Relaxed crystal structures

Sr4PbCeO8 (P2/m), relaxed in r2SCAN:
{"group": "P2/m", "cell": {"a": 6.142, "b": 3.569, "c": 10.24, "beta": 91.4}, "sites": [["Sr", "2m", 0.0702, 0, 0.6848], ["Sr", "2m", 0.4312, 0, 0.176], ["Pb", "1b", 0, 0.5, 0], ["Ce", "1h", 0.5, 0.5, 0.5], ["O", "2m", 0.2229, 0, 0.9508], ["O", "2m", 0.2718, 0, 0.4538], ["O", "2n", 0.139, 0.5, 0.1912], ["O", "2n", 0.3635, 0.5, 0.6957]]}

SrCaPb2O6 (Pmn21), relaxed in r2SCAN:
{"group": "Pmn2_1", "cell": {"a": 8.257, "b": 5.971, "c": 5.775}, "sites": [["Sr", "2a", 0, 0.7983, 0.987], ["Ca", "2a", 0, 0.312, 0.5213], ["Pb", "4b", 0.7492, 0.7516, 0.5001], ["O", "2a", 0, 0.2085, 0.1254], ["O", "2a", 0, 0.6951, 0.3985], ["O", "4b", 0.8097, 0.0573, 0.6863], ["O", "4b", 0.6889, 0.463, 0.2908]]}

Sr3Pb2O7 (Cmc21), relaxed in r2SCAN:
{"group": "Cmc2_1", "cell": {"a": 20.855, "b": 5.939, "c": 6.055}, "sites": [["Sr", "4a", 0, 0.7373, 0.049], ["Sr", "8b", 0.189, 0.7404, 0.9493], ["Pb", "8b", 0.0999, 0.2489, -0.0012], ["O", "4a", 0, 0.8487, 0.4621], ["O", "8b", 0.0794, 0.4535, 0.2941], ["O", "8b", 0.119, 0.0457, 0.7066], ["O", "8b", 0.1998, 0.6703, 0.5306]]}
